Relaxed surfaces of K2DyCl5 (Pnma)

Miller indices refer to the conventional cell with roughly a = 12.7 Å, b = 8.5 Å, c = 7.9 Å. A slab's termination, or an adsorbate's site, needn't be the most stable one. Unless it was free, the lattice is the bulk crystal's, which may come from another functional.

A (100) slab (20 Cl, 4 Dy and 8 K atoms), relaxed in r2SCAN+rVV10:
32
Lattice="7.8208 0 0 0 8.5026 0 0 0 26.8276" pbc="T T F"
Cl 5.138 2.126 7.796
Cl 4.852 6.377 8.01
K 7.163 4.31 8.389
K 7.163 8.444 8.389
Cl 2.564 0.383 9.468
Cl 2.564 3.868 9.468
Cl 0.641 6.377 10.116
Dy 3.372 6.377 10.18
Dy 4.478 2.126 10.343
Cl 7.218 2.126 10.483
Cl 5.269 4.631 11.161
Cl 5.269 8.123 11.161
K 0.557 0.063 12.447
K 0.557 4.189 12.447
Cl 3.05 2.126 12.606
Cl 2.742 6.377 12.777
Cl 6.653 2.126 14.051
Cl 6.96 6.377 14.222
K 4.468 4.314 14.38
K 4.468 8.44 14.38
Cl 1.359 0.379 15.667
Cl 1.359 3.872 15.667
Cl 3.308 6.377 16.345
Dy 0.568 6.377 16.484
Dy 7.283 2.126 16.648
Cl 4.551 2.126 16.712
Cl 6.474 4.634 17.359
Cl 6.474 8.12 17.359
K 3.253 0.059 18.439
K 3.253 4.193 18.439
Cl 0.941 2.126 18.818
Cl 1.227 6.377 19.031

A (210) slab (60 Cl, 12 Dy and 24 K atoms), relaxed in r2SCAN+rVV10:
96
Lattice="7.8208 0 0 0 21.068 0 0 0 32.1839" pbc="T T F"
Cl 6.847 6.484 7.878
Cl 4.884 17.018 7.878
Cl 6.771 2.76 9.216
Cl 4.96 13.295 9.216
K 4.59 8.176 9.284
K 7.141 18.71 9.284
Cl 4.383 5.237 9.937
Cl 7.348 15.771 9.937
Dy 7.029 5.213 10.059
Dy 4.702 15.747 10.059
K 3.581 2.383 10.266
Cl 1.256 7.083 10.323
K 0.33 12.917 10.266
Cl 2.654 17.617 10.323
Cl 6.889 10.086 10.457
Cl 4.842 20.62 10.457
Cl 0.983 3.98 11.703
Cl 2.927 14.514 11.703
K 7.33 1.233 11.872
K 4.401 11.767 11.872
Cl 3.225 8.975 12.012
Cl 0.685 19.509 12.012
Cl 6.357 6.856 12.132
Cl 5.374 17.39 12.132
Dy 0.519 8.799 12.245
Dy 3.392 19.333 12.245
K 3.358 5.815 12.749
K 0.553 16.349 12.749
Cl 5.137 3.235 12.81
Cl 6.595 13.769 12.81
Cl 2.649 0.81 13.043
Cl 1.262 11.344 13.043
Cl 6.464 9.701 14.083
Cl 5.267 20.235 14.083
K 7.348 4.742 14.425
Cl 1.228 7.368 14.371
K 4.383 15.276 14.425
Cl 2.682 17.902 14.371
Dy 4.511 1.676 14.891
Cl 7.212 1.663 14.93
Cl 4.519 12.197 14.93
Dy 7.22 12.21 14.891
Cl 2.592 3.645 15.152
Cl 1.318 14.179 15.152
K 3.436 9.335 15.266
K 0.474 19.869 15.266
Cl 4.818 6.49 15.545
Cl 6.914 17.024 15.545
Cl 3.003 0.373 16.639
Cl 0.907 10.907 16.639
K 7.346 8.062 16.918
K 4.385 18.596 16.918
Cl 5.228 3.218 17.032
Cl 6.503 13.752 17.032
Cl 0.608 5.2 17.254
Dy 3.31 5.187 17.293
Dy 0.601 15.721 17.293
Cl 3.302 15.734 17.254
K 0.473 2.121 17.759
Cl 5.138 10.029 17.813
K 3.438 12.655 17.759
Cl 6.593 20.563 17.813
Cl 2.554 7.696 18.1
Cl 1.357 18.23 18.1
Cl 5.172 6.053 19.141
Cl 6.559 16.587 19.141
K 4.463 1.048 19.434
Cl 2.684 3.628 19.374
K 7.268 11.582 19.434
Cl 1.226 14.162 19.374
Dy 4.429 8.598 19.939
Dy 7.302 19.132 19.939
Cl 1.464 0.007 20.052
Cl 2.447 10.541 20.052
Cl 7.136 8.422 20.172
Cl 4.595 18.956 20.172
K 0.49 5.63 20.312
K 3.42 16.164 20.312
Cl 6.838 2.883 20.481
Cl 4.893 13.417 20.481
Cl 2.979 7.311 21.726
Cl 0.932 17.845 21.726
K 4.24 4.48 21.918
Cl 5.167 10.314 21.861
K 7.491 15.014 21.918
Cl 6.564 20.848 21.861
Dy 0.792 1.65 22.125
Dy 3.119 12.184 22.125
Cl 3.438 1.626 22.247
Cl 0.473 12.16 22.247
K 0.68 9.221 22.9
K 3.231 19.755 22.9
Cl 1.049 4.102 22.968
Cl 2.861 14.637 22.968
Cl 0.974 0.379 24.306
Cl 2.936 10.913 24.306

A (011) slab (60 Cl, 12 Dy and 24 K atoms), relaxed in r2SCAN+rVV10 with the first 44 atoms held:
96
Lattice="11.5524 0 0 0 12.4371 0 0 0 32.1997" pbc="T T F"
Cl 9.593 7.118 12.51
Cl 6.236 8.474 12.46
Cl 0.46 10.182 12.46
Cl 3.816 11.538 12.51
K 3.014 8.344 12.908
K 8.79 10.312 12.908
K 8.057 2.125 13.536
K 2.28 4.094 13.536
Cl 1.478 0.899 13.934
Cl 7.254 5.319 13.934
Cl 4.835 2.255 13.984
Cl 10.611 3.963 13.984
Cl 0.612 7.118 14.875
Cl 6.388 11.538 14.875
Dy 3.808 0.07 15.099
Dy 9.585 6.149 15.099
Cl 3.795 6.325 15.114
Cl 9.571 12.33 15.114
Cl 9.163 8.743 15.558
Cl 3.386 9.913 15.558
K 6.059 8.344 15.708
K 0.283 10.312 15.708
K 11.27 2.125 16.492
K 5.494 4.094 16.492
Cl 8.166 2.525 16.642
Cl 2.39 3.694 16.642
Cl 1.981 0.107 17.086
Cl 7.758 6.112 17.086
Dy 1.968 6.288 17.1
Dy 7.744 12.367 17.1
Cl 5.164 0.899 17.324
Cl 10.941 5.319 17.324
Cl 0.942 8.474 18.216
Cl 6.718 10.182 18.216
Cl 4.298 7.118 18.266
Cl 10.074 11.538 18.266
K 9.272 8.344 18.664
K 3.496 10.312 18.664
K 2.762 2.125 19.292
K 8.538 4.094 19.292
Cl 7.736 0.899 19.69
Cl 11.093 2.255 19.74
Cl 5.316 3.963 19.74
Cl 1.96 5.319 19.69
K 1.696 2.256 7.856
K 7.473 3.963 7.856
Cl 7.013 0.763 8.096
Cl 1.237 5.455 8.096
Cl 10.134 2.326 8.307
Cl 4.358 3.893 8.307
Cl 5.815 6.959 9.121
Cl 0.039 11.697 9.121
Cl 9.019 6.322 9.334
Cl 3.243 12.334 9.334
Dy 9.072 0.22 9.572
Dy 3.296 5.999 9.572
Cl 2.894 8.586 9.577
Cl 8.67 10.07 9.577
K 11.317 8.367 9.831
K 5.541 10.289 9.831
K 5.006 2.036 10.742
K 10.782 4.183 10.742
Cl 1.898 2.562 10.904
Cl 7.674 3.656 10.904
Dy 7.257 6.273 11.346
Dy 1.481 12.383 11.346
Cl 7.219 0.069 11.461
Cl 1.443 6.149 11.461
Cl 10.464 0.982 11.725
Cl 4.688 5.237 11.725
Cl 6.864 7.2 20.475
Cl 1.088 11.455 20.475
Cl 10.11 6.288 20.739
Cl 4.334 12.368 20.739
Dy 10.072 0.054 20.854
Dy 4.296 6.164 20.854
Cl 3.879 8.781 21.295
Cl 9.655 9.875 21.295
K 0.77 8.255 21.458
K 6.546 10.401 21.458
K 6.012 2.148 22.368
K 0.236 4.07 22.368
Cl 2.883 2.367 22.623
Cl 8.659 3.851 22.623
Dy 8.257 6.438 22.628
Dy 2.48 12.217 22.628
Cl 8.309 0.103 22.866
Cl 2.533 6.116 22.866
Cl 11.513 0.741 23.079
Cl 5.737 5.478 23.079
Cl 7.195 8.544 23.893
Cl 1.419 10.111 23.893
Cl 10.316 6.982 24.104
Cl 4.539 11.674 24.104
K 4.08 8.475 24.344
K 9.856 10.181 24.344
